Relaxed structures: Pm-3m HfRu(100) on P6322 CaTa4O11(10-12)

10 cells of HfRu(100) on 1 of CaTa4O11(10-12), with [010] along [1-210]; the film is strained by +1.3% and −3.7% in the plane and +0.6% along its normal. The learned potential PET-MAD placed the film on the substrate, for up to three pairs of terminations. DFT then relaxed up to 6 Å on each side of the interface, with the rest of the substrate held and the rest of the film rigid, and the same atoms of each slab alone.

The interface (10 Ca, 40 Hf, 110 O, 40 Ru and 40 Ta atoms), relaxed in r2SCAN+rVV10:
240
Lattice="6.2024 0 0 0 16.3126 0 0 0 46.08" pbc="T T F"
O 3.516 1.743 7.013
O 5.702 9.677 7.147
O 0.604 1.576 7.235
O 2.388 9.675 7.164
O 0.894 11.97 7.159
O 1.583 6.738 7.438
O 2.381 3.977 7.498
O 1.928 14.846 7.565
Ta 5.046 0.982 7.692
Ta 4.06 9.016 7.671
O 4.284 7.166 7.833
O 4.721 15.504 7.974
Ta 2.886 5.687 8.095
Ca 6.179 13.731 8.126
Ta 0.974 10.565 8.231
Ta 2.033 2.237 8.366
O 4.725 4.848 8.797
O 3.994 13.25 9.062
Ta 2.896 14.903 9.064
O 2.449 0.59 9.308
O 5.035 1.662 9.337
Ca 0.071 6.828 9.283
O 4.057 9.754 9.289
O 6.005 11.686 9.532
O 0.775 3.159 9.574
O 2.207 11.355 9.618
O 2.138 5.796 9.795
O 0.515 9.088 9.941
O 1.393 14.003 9.915
O 3.098 3.086 10.002
Ta 5.05 3.528 10.128
Ta 4.119 11.598 10.155
O 0.016 4.862 11.017
O 3.631 15.093 11.129
Ta 1.983 4.362 11.201
Ta 1.06 12.549 11.177
O 3.882 4.76 11.598
O 5.597 7.312 11.554
O 4.656 10.334 11.56
O 3.064 12.353 11.613
O 5.41 12.976 11.572
O 5.121 2.338 11.718
Ta 0.02 9.185 11.84
Ca 3.156 0.916 11.914
O 1 10.888 12.141
O 1.594 2.924 12.361
O 1.565 5.7 12.624
Ta 5.332 5.7 12.624
O 1.536 13.857 12.624
Ta 3.971 13.857 12.624
O 1.594 8.476 12.886
O 1 0.513 13.106
Ta 0 2.212 13.297
Ca 3.101 10.368 13.297
O 3.869 6.576 13.624
O 5.434 14.733 13.624
O 5.609 4.066 13.665
O 5.202 9.153 13.659
O 3.101 15.358 13.689
O 4.609 1.19 13.88
Ta 1.986 6.973 14.078
O 3.694 12.607 14.106
Ta 1.115 15.129 14.078
O 0 6.558 14.253
O 3.101 8.381 15.037
O 0.593 2.331 15.183
Ta 5.087 7.965 15.212
Ta 4.217 16.122 15.212
O 1.508 13.749 15.41
O 2.101 5.785 15.63
O 2.508 10.873 15.624
O 0 15.893 15.6
O 2.333 0.206 15.665
O 0.768 8.362 15.665
Ca 0 4.57 15.992
Ta 3.101 12.726 15.992
O 4.102 14.425 16.183
O 4.695 6.462 16.404
Ta 0.87 1.081 16.666
O 4.637 1.081 16.666
Ta 2.231 9.238 16.666
O 4.667 9.238 16.666
O 4.695 12.014 16.928
O 4.102 4.05 17.148
Ta 3.101 5.749 17.34
Ca 0 13.906 17.34
O 2.333 1.957 17.667
O 0 2.583 17.731
O 2.508 7.603 17.707
O 0.768 10.114 17.667
O 2.101 12.691 17.701
O 1.508 4.727 17.922
Ta 4.217 2.354 18.12
Ta 5.087 10.51 18.12
O 0.593 16.145 18.148
O 3.101 10.095 18.295
O 0 11.918 19.079
O 3.694 5.868 19.226
Ta 1.115 3.347 19.254
Ta 1.986 11.503 19.254
O 4.609 0.973 19.452
O 3.101 3.118 19.642
O 5.434 3.743 19.707
O 5.202 9.322 19.672
O 3.869 11.899 19.707
O 5.609 14.41 19.666
Ca 3.101 8.107 20.034
Ta 0 16.264 20.034
O 1 1.65 20.225
O 1.594 9.999 20.446
O 1.536 4.619 20.708
Ta 3.971 4.619 20.708
O 1.565 12.775 20.708
Ta 5.332 12.775 20.708
O 1.594 15.551 20.97
O 1.012 7.622 21.2
Ca 3.145 1.13 21.414
Ta 6.201 9.347 21.373
O 5.425 5.535 21.652
O 5.61 11.147 21.74
O 3.901 13.666 21.732
O 5.208 16.197 21.742
O 3.048 6.195 21.82
O 4.629 8.302 21.93
Ta 1.075 5.903 22.042
O 3.65 3.482 22.238
Ta 1.993 14.043 22.205
O 0.031 13.548 22.354
O 3.117 15.493 23.079
Ta 4.254 6.968 23.263
O 0.565 9.508 23.32
Ta 5.09 14.914 23.254
O 1.528 4.573 23.455
O 0.057 6.775 23.635
O 2.148 12.896 23.749
O 0.799 15.413 23.699
O 2.926 1.743 23.98
O 2.627 7.767 24.037
Ca 0.136 11.746 24.019
Ta 3.058 3.646 24.245
O 4.166 5.243 24.19
O 3.841 10.572 24.249
O 4.686 13.375 24.442
Ta 0.524 8.308 24.83
O 4.595 16.009 24.804
Ta 2.361 16.229 24.785
Ca 0.05 4.907 25.147
Ta 3.363 12.127 25.28
Ta 3.738 8.979 25.398
O 0.889 1.036 25.584
Ta 5.221 1.334 25.649
O 4.7 3.252 25.73
O 1.997 3.831 25.87
O 5.579 9.387 26.033
O 1.834 9.068 26.115
O 1.987 14.921 26.12
O 1.641 11.955 26.195
O 0.428 6.851 26.262
O 3.274 0.793 26.441
O 3.68 7.143 26.393
Hf 1.534 0.43 27.709
Hf 2.014 7.166 27.704
Hf 1.937 10.415 27.742
Hf 1.785 13.566 27.686
Hf 5.096 6.975 27.846
Hf 4.831 3.568 27.941
Hf 1.805 3.771 27.921
Hf 4.975 10.335 27.858
Hf 4.79 13.4 27.915
Hf 4.594 0.43 28.102
Ru 0.267 5.335 29.449
Ru 3.367 5.379 29.443
Ru 0.195 2.09 29.471
Ru 0.318 8.641 29.459
Ru 3.407 8.675 29.455
Ru 0.237 11.897 29.485
Ru 3.339 11.889 29.511
Ru 0.176 15.132 29.462
Ru 3.241 15.068 29.535
Ru 3.256 2.147 29.56
Hf 1.74 0.454 31.101
Hf 1.815 7.011 31.073
Hf 4.922 7.005 31.112
Hf 1.801 10.261 31.112
Hf 4.916 10.252 31.142
Hf 1.756 13.512 31.116
Hf 4.846 0.452 31.198
Hf 4.882 3.745 31.166
Hf 1.776 3.757 31.158
Hf 4.874 13.507 31.157
Ru 0.22 2.104 32.735
Ru 3.314 2.101 32.748
Ru 0.244 5.376 32.727
Ru 3.343 5.377 32.726
Ru 0.255 8.623 32.73
Ru 3.353 8.621 32.723
Ru 0.237 11.882 32.743
Ru 3.333 11.885 32.741
Ru 0.219 15.146 32.74
Ru 3.31 15.144 32.745
Hf 1.783 0.47 34.392
Hf 4.885 0.47 34.392
Hf 1.783 3.732 34.392
Hf 4.885 3.732 34.392
Hf 1.783 6.995 34.392
Hf 4.885 6.995 34.392
Hf 1.783 10.258 34.392
Hf 4.885 10.258 34.392
Hf 1.783 13.52 34.392
Hf 4.885 13.52 34.392
Ru 0.233 2.1 35.938
Ru 3.334 2.1 35.938
Ru 0.233 5.362 35.938
Ru 3.334 5.362 35.938
Ru 0.233 8.625 35.938
Ru 3.334 8.625 35.938
Ru 0.233 11.887 35.938
Ru 3.334 11.887 35.938
Ru 0.233 15.15 35.938
Ru 3.334 15.15 35.938
Hf 1.785 0.466 37.659
Hf 4.886 0.466 37.659
Hf 1.785 3.729 37.659
Hf 4.886 3.729 37.659
Hf 1.785 6.991 37.659
Hf 4.886 6.991 37.659
Hf 1.785 10.254 37.659
Hf 4.886 10.254 37.659
Hf 1.785 13.516 37.659
Hf 4.886 13.516 37.659
Ru 0.232 2.097 38.989
Ru 3.334 2.097 38.989
Ru 0.232 5.359 38.989
Ru 3.334 5.359 38.989
Ru 0.232 8.622 38.989
Ru 3.334 8.622 38.989
Ru 0.232 11.884 38.989
Ru 3.334 11.884 38.989
Ru 0.232 15.147 38.989
Ru 3.334 15.147 38.989

The strained slab of Pm-3m HfRu(100) alone (40 Hf and 40 Ru atoms), relaxed in r2SCAN+rVV10:
80
Lattice="6.2024 0 0 0 16.3126 0 0 0 25.6" pbc="T T F"
Hf 1.808 0.569 7.348
Hf 4.909 0.574 7.347
Hf 1.807 3.831 7.348
Hf 4.908 3.837 7.347
Hf 1.808 7.093 7.348
Hf 4.909 7.099 7.347
Hf 1.81 10.355 7.348
Hf 4.911 10.361 7.347
Hf 1.806 13.618 7.348
Hf 4.908 13.624 7.347
Ru 0.257 2.201 8.861
Ru 3.358 2.201 8.861
Ru 0.257 5.464 8.861
Ru 3.358 5.464 8.861
Ru 0.258 8.727 8.861
Ru 3.359 8.726 8.861
Ru 0.257 11.989 8.861
Ru 3.358 11.989 8.861
Ru 0.257 15.252 8.861
Ru 3.358 15.251 8.861
Hf 1.807 0.569 10.556
Hf 4.909 0.57 10.555
Hf 1.807 3.832 10.555
Hf 4.909 3.833 10.555
Hf 1.807 7.094 10.555
Hf 4.909 7.095 10.555
Hf 1.808 10.357 10.555
Hf 4.909 10.358 10.555
Hf 1.807 13.619 10.555
Hf 4.908 13.62 10.554
Ru 0.257 2.201 12.139
Ru 3.358 2.201 12.139
Ru 0.257 5.464 12.139
Ru 3.358 5.464 12.139
Ru 0.257 8.726 12.139
Ru 3.358 8.727 12.139
Ru 0.257 11.989 12.139
Ru 3.358 11.989 12.139
Ru 0.257 15.252 12.139
Ru 3.358 15.252 12.139
Hf 1.807 0.571 13.799
Hf 4.909 0.571 13.799
Hf 1.807 3.833 13.799
Hf 4.909 3.833 13.799
Hf 1.807 7.096 13.799
Hf 4.909 7.096 13.799
Hf 1.807 10.358 13.799
Hf 4.909 10.358 13.799
Hf 1.807 13.621 13.799
Hf 4.909 13.621 13.799
Ru 0.257 2.2 15.345
Ru 3.358 2.2 15.345
Ru 0.257 5.463 15.345
Ru 3.358 5.463 15.345
Ru 0.257 8.725 15.345
Ru 3.358 8.725 15.345
Ru 0.257 11.988 15.345
Ru 3.358 11.988 15.345
Ru 0.257 15.25 15.345
Ru 3.358 15.25 15.345
Hf 1.809 0.567 17.066
Hf 4.91 0.567 17.066
Hf 1.809 3.829 17.066
Hf 4.91 3.829 17.066
Hf 1.809 7.092 17.066
Hf 4.91 7.092 17.066
Hf 1.809 10.354 17.066
Hf 4.91 10.354 17.066
Hf 1.809 13.617 17.066
Hf 4.91 13.617 17.066
Ru 0.256 2.197 18.395
Ru 3.358 2.197 18.395
Ru 0.256 5.46 18.395
Ru 3.358 5.46 18.395
Ru 0.256 8.722 18.395
Ru 3.358 8.722 18.395
Ru 0.256 11.985 18.395
Ru 3.358 11.985 18.395
Ru 0.256 15.247 18.395
Ru 3.358 15.247 18.395

The interface (10 Ca, 40 Hf, 110 O, 40 Ru and 40 Ta atoms), relaxed in r2SCAN+rVV10:
240
Lattice="6.2024 0 0 0 16.3126 0 0 0 46.08" pbc="T T F"
O 3.516 1.743 6.989
O 2.388 9.675 7.141
O 5.702 9.677 7.124
O 0.894 11.97 7.136
O 0.604 1.576 7.212
O 1.583 6.738 7.415
O 2.381 3.977 7.475
O 1.928 14.846 7.542
Ta 4.06 9.016 7.648
Ta 5.046 0.982 7.67
O 4.284 7.166 7.81
O 4.721 15.504 7.951
Ta 2.886 5.687 8.072
Ca 6.179 13.731 8.103
Ta 0.974 10.565 8.208
Ta 2.033 2.237 8.343
O 4.725 4.848 8.774
O 3.994 13.25 9.039
Ta 2.896 14.903 9.041
O 2.449 0.59 9.285
O 5.035 1.662 9.314
Ca 0.071 6.828 9.26
O 4.057 9.754 9.266
O 6.005 11.686 9.509
O 0.775 3.159 9.551
O 2.207 11.355 9.595
O 2.138 5.796 9.773
O 0.515 9.088 9.918
O 1.393 14.003 9.892
O 3.098 3.086 9.979
Ta 5.05 3.528 10.105
Ta 4.119 11.598 10.132
O 0.016 4.862 10.994
O 3.631 15.093 11.106
Ta 1.983 4.362 11.178
Ta 1.06 12.549 11.154
O 5.597 7.312 11.531
O 4.656 10.334 11.537
O 5.41 12.976 11.549
O 3.882 4.76 11.575
O 3.064 12.353 11.59
O 5.121 2.338 11.695
Ta 0.02 9.185 11.817
Ca 3.156 0.916 11.891
O 1 10.888 12.118
O 1.594 2.924 12.338
O 1.565 5.7 12.601
Ta 5.332 5.7 12.601
O 1.536 13.857 12.601
Ta 3.971 13.857 12.601
O 1.594 8.476 12.863
O 1 0.513 13.083
Ta 0 2.212 13.274
Ca 3.101 10.368 13.274
O 5.609 4.066 13.642
O 3.869 6.576 13.601
O 5.202 9.153 13.636
O 5.434 14.733 13.601
O 3.101 15.358 13.666
O 4.609 1.19 13.856
Ta 1.986 6.973 14.055
O 3.694 12.607 14.083
Ta 1.115 15.129 14.055
O 0 6.558 14.23
O 3.101 8.381 15.014
O 0.593 2.331 15.16
Ta 5.087 7.965 15.189
Ta 4.217 16.122 15.189
O 1.508 13.749 15.387
O 2.333 0.206 15.642
O 2.101 5.785 15.607
O 0.768 8.362 15.642
O 2.508 10.873 15.601
O 0 15.893 15.577
Ca 0 4.57 15.969
Ta 3.101 12.726 15.969
O 4.102 14.425 16.16
O 4.695 6.462 16.381
Ta 0.87 1.081 16.643
O 4.637 1.081 16.643
Ta 2.231 9.238 16.643
O 4.667 9.238 16.643
O 4.695 12.014 16.905
O 4.102 4.05 17.125
Ta 3.101 5.749 17.317
Ca 0 13.906 17.317
O 2.333 1.957 17.644
O 0.768 10.114 17.644
O 0 2.583 17.708
O 2.508 7.603 17.684
O 2.101 12.691 17.678
O 1.508 4.727 17.899
Ta 4.217 2.354 18.097
Ta 5.087 10.51 18.097
O 0.593 16.145 18.125
O 3.101 10.095 18.272
O 0 11.918 19.056
Ta 1.115 3.347 19.231
O 3.694 5.868 19.203
Ta 1.986 11.503 19.231
O 4.609 0.973 19.429
O 3.101 3.118 19.619
O 5.202 9.322 19.649
O 5.609 14.41 19.643
O 5.434 3.743 19.684
O 3.869 11.899 19.684
Ca 3.101 8.107 20.011
Ta 0 16.264 20.011
O 1 1.65 20.202
O 1.594 9.999 20.423
O 1.536 4.619 20.685
Ta 3.971 4.619 20.685
O 1.565 12.775 20.685
Ta 5.332 12.775 20.685
O 1.594 15.551 20.947
O 1.014 7.607 21.13
Ca 3.107 1.185 21.36
Ta 0.01 9.32 21.405
O 5.439 5.518 21.654
O 3.104 6.138 21.735
O 5.63 11.164 21.749
O 3.873 13.674 21.723
O 5.176 16.236 21.693
O 4.61 8.296 21.951
Ta 1.112 5.943 22.081
Ta 1.951 14.07 22.128
O 3.719 3.368 22.162
O 6.196 13.637 22.304
O 3.03 15.452 23.11
Ta 4.223 6.888 23.245
Ta 5.019 15.02 23.223
O 0.586 9.385 23.284
O 1.556 4.521 23.42
O 0.035 6.672 23.596
O 2.391 1.692 23.746
O 2.081 12.864 23.716
O 0.713 15.467 23.693
O 2.388 7.334 23.752
Ta 3.079 3.563 24.11
O 4.155 5.198 24.22
Ca 0.092 11.66 24.159
O 4.782 13.596 24.52
O 4.522 0.065 24.585
Ta 2.118 0.074 24.74
O 4.748 8.067 24.773
O 4.892 2.809 24.93
Ta 0.875 8.109 24.852
O 4.048 11.185 24.997
Ca 0.096 4.691 25.168
Ta 3.093 12.937 25.366
O 2.293 3.623 25.814
O 2.436 8.88 25.841
O 2.693 14.815 25.773
O 0.538 0.485 25.868
Ta 4.256 9.552 25.902
O 0.049 9.695 25.856
Ta 4.932 1.268 26.009
O 0.606 6.712 26.098
O 1.465 12.32 26.21
O 3.029 1.04 26.376
Ru 2.823 2.983 27.744
Ru 2.925 15.59 27.805
Ru 6.075 2.804 27.913
Ru 6.03 9.354 27.943
Ru 2.753 12.488 27.928
Ru 6.168 12.518 27.9
Ru 6.182 15.955 27.861
Ru 2.862 6.067 27.988
Ru 6.13 6.169 27.954
Ru 2.779 9.235 27.965
Hf 4.463 4.434 29.236
Hf 4.521 14.171 29.211
Hf 4.498 1.138 29.266
Hf 1.454 1.17 29.275
Hf 4.449 7.66 29.296
Hf 4.447 10.947 29.252
Hf 1.367 4.444 29.36
Hf 1.342 7.648 29.438
Hf 1.336 10.907 29.425
Hf 1.379 14.199 29.381
Ru 2.945 2.77 30.976
Ru 6.026 2.758 30.987
Ru 2.921 6.024 31.034
Ru 5.999 6.024 31.045
Ru 2.921 9.302 31.036
Ru 5.998 9.301 31.036
Ru 2.942 12.574 31.01
Ru 6.01 12.566 31.021
Ru 2.95 15.83 30.976
Ru 6.032 15.828 30.976
Hf 4.482 14.2 32.549
Hf 1.383 1.142 32.55
Hf 4.481 1.139 32.554
Hf 1.373 4.396 32.583
Hf 4.475 4.395 32.56
Hf 1.367 7.668 32.607
Hf 4.469 7.666 32.577
Hf 1.371 10.934 32.6
Hf 4.471 10.937 32.564
Hf 1.381 14.199 32.584
Ru 2.927 2.774 34.219
Ru 6.028 2.774 34.219
Ru 2.927 6.037 34.219
Ru 6.028 6.037 34.219
Ru 2.927 9.299 34.219
Ru 6.028 9.299 34.219
Ru 2.927 12.562 34.219
Ru 6.028 12.562 34.219
Ru 2.927 15.824 34.219
Ru 6.028 15.824 34.219
Hf 1.379 1.143 35.832
Hf 4.48 1.143 35.832
Hf 1.379 4.405 35.832
Hf 4.48 4.405 35.832
Hf 1.379 7.668 35.832
Hf 4.48 7.668 35.832
Hf 1.379 10.93 35.832
Hf 4.48 10.93 35.832
Hf 1.379 14.193 35.832
Hf 4.48 14.193 35.832
Ru 2.928 2.773 37.521
Ru 6.029 2.773 37.521
Ru 2.928 6.036 37.521
Ru 6.029 6.036 37.521
Ru 2.928 9.298 37.521
Ru 6.029 9.298 37.521
Ru 2.928 12.561 37.521
Ru 6.029 12.561 37.521
Ru 2.928 15.823 37.521
Ru 6.029 15.823 37.521
Hf 1.379 1.145 39.094
Hf 4.48 1.145 39.094
Hf 1.379 4.408 39.094
Hf 4.48 4.408 39.094
Hf 1.379 7.67 39.094
Hf 4.48 7.67 39.094
Hf 1.379 10.933 39.094
Hf 4.48 10.933 39.094
Hf 1.379 14.195 39.094
Hf 4.48 14.195 39.094

The strained slab of Pm-3m HfRu(100) alone (40 Hf and 40 Ru atoms), relaxed in r2SCAN+rVV10:
80
Lattice="6.2024 0 0 0 16.3126 0 0 0 25.6" pbc="T T F"
Ru 2.933 2.782 7.247
Ru 6.034 2.782 7.247
Ru 2.933 6.044 7.247
Ru 6.034 6.044 7.246
Ru 2.933 9.307 7.247
Ru 6.034 9.307 7.246
Ru 2.933 12.569 7.247
Ru 6.034 12.569 7.247
Ru 2.933 15.832 7.246
Ru 6.034 15.832 7.247
Hf 1.383 1.151 8.585
Hf 4.484 1.151 8.584
Hf 1.383 4.413 8.585
Hf 4.484 4.413 8.585
Hf 1.383 7.676 8.584
Hf 4.484 7.675 8.584
Hf 1.383 10.938 8.584
Hf 4.484 10.938 8.585
Hf 1.383 14.2 8.584
Hf 4.484 14.201 8.584
Ru 2.933 2.782 10.293
Ru 6.034 2.782 10.293
Ru 2.933 6.045 10.293
Ru 6.034 6.045 10.293
Ru 2.933 9.307 10.293
Ru 6.034 9.307 10.293
Ru 2.933 12.57 10.293
Ru 6.034 12.57 10.293
Ru 2.933 15.832 10.293
Ru 6.034 15.832 10.293
Hf 1.382 1.151 11.842
Hf 4.483 1.151 11.841
Hf 1.382 4.414 11.842
Hf 4.484 4.414 11.841
Hf 1.382 7.676 11.841
Hf 4.483 7.677 11.841
Hf 1.382 10.939 11.841
Hf 4.483 10.939 11.842
Hf 1.382 14.202 11.841
Hf 4.483 14.202 11.841
Ru 2.933 2.783 13.49
Ru 6.034 2.783 13.49
Ru 2.933 6.045 13.49
Ru 6.034 6.045 13.49
Ru 2.933 9.308 13.49
Ru 6.034 9.308 13.49
Ru 2.933 12.571 13.49
Ru 6.034 12.571 13.49
Ru 2.933 15.833 13.49
Ru 6.034 15.833 13.49
Hf 1.385 1.151 15.102
Hf 4.486 1.151 15.102
Hf 1.385 4.414 15.102
Hf 4.486 4.414 15.102
Hf 1.385 7.676 15.102
Hf 4.486 7.676 15.102
Hf 1.385 10.939 15.102
Hf 4.486 10.939 15.102
Hf 1.385 14.201 15.102
Hf 4.486 14.201 15.102
Ru 2.933 2.782 16.792
Ru 6.035 2.782 16.792
Ru 2.933 6.045 16.792
Ru 6.035 6.045 16.792
Ru 2.933 9.307 16.792
Ru 6.035 9.307 16.792
Ru 2.933 12.57 16.792
Ru 6.035 12.57 16.792
Ru 2.933 15.832 16.792
Ru 6.035 15.832 16.792
Hf 1.385 1.154 18.364
Hf 4.486 1.154 18.364
Hf 1.385 4.417 18.364
Hf 4.486 4.417 18.364
Hf 1.385 7.679 18.364
Hf 4.486 7.679 18.364
Hf 1.385 10.941 18.364
Hf 4.486 10.941 18.364
Hf 1.385 14.204 18.364
Hf 4.486 14.204 18.364
